Relaxed surfaces of GeSb (C2/m)

Miller indices refer to the conventional cell with roughly a = 16.6 Å, b = 4.0 Å, c = 10.2 Å, beta = 103.0°. A slab's termination, or an adsorbate's site, needn't be the most stable one. Unless it was free, the lattice is the bulk crystal's, which may come from another functional.

A (20-1) slab (12 Ge and 12 Sb atoms), relaxed in r2SCAN+rVV10:
24
Lattice="4.1314 0 0 2.0657 11.8605 0 0 0 26.3242" pbc="T T F"
Sb 2.066 1.666 7.136
Sb 2.066 9.802 7.745
Sb 4.131 5.433 7.77
Ge 4.131 0.517 8.373
Ge 2.066 3.918 8.552
Ge 4.131 9.325 9.378
Ge 4.131 6.937 9.989
Ge 4.131 0.504 10.818
Ge 2.066 3.875 10.996
Sb 2.066 6.445 11.616
Sb 4.131 10.856 11.586
Sb 4.131 2.748 12.246
Sb 2.066 9.112 14.078
Sb 2.066 1.005 14.738
Sb 4.131 5.415 14.708
Ge 4.131 7.985 15.328
Ge 2.066 11.357 15.506
Ge 2.066 4.924 16.335
Ge 2.066 2.536 16.946
Ge 4.131 7.943 17.773
Ge 2.066 11.344 17.951
Sb 4.131 2.058 18.58
Sb 2.066 6.427 18.555
Sb 4.131 10.195 19.188
